Relaxed structures from a DFT study of these cases:
- solid Ge2H6S (SMILES [GeH3][S][GeH3]); molecular crystal, 8 formula units per primitive cell, hypothetical packing copied from the Si analogue
- gaseous Ge2H6S (SMILES [GeH3][S][GeH3]); 8 formula units per primitive cell, hypothetical packing copied from the Si analogue

They can include metastable forms, forms that only their symmetry keeps from distorting, and reference structures, such as a clean host or a free molecule. Many lattices were held, and may come from another functional.

The crystal (Ge2H6S), relaxed in rev-vdW-DF2 with the lattice free:
{"group": "Pbcn", "cell": {"a": 8.059, "b": 14.758, "c": 8.812}, "sites": [["Ge", "8d", 0.0732, 0.2793, 0.4991], ["Ge", "8d", 0.2434, 0.0261, 0.8793], ["H", "8d", 0.0578, 0.2116, 0.63], ["H", "8d", 0.0784, 0.4897, 0.8694], ["H", "8d", 0.0879, 0.3328, 0.0291], ["H", "8d", 0.1154, 0.0478, 0.4144], ["H", "8d", 0.1362, 0.235, 0.3519], ["H", "8d", 0.1975, 0.0804, 0.7359], ["S", "8d", 0.2313, 0.1219, 0.0793]]}

A free molecule (2 Ge, 6 H and 1 S atoms), relaxed in rev-vdW-DF2:
9
pbc="F F F"
H -0.084 -1.945 2.408
H 1.233 0.136 1.831
H 1.231 -1.821 0.251
H 0.391 0.138 -2.173
H 0.393 2.095 -0.593
H -1.629 1.656 -2.048
S -1.454 -0.245 0.306
Ge 0.399 -1.031 1.276
Ge -0.48 1.017 -1.259
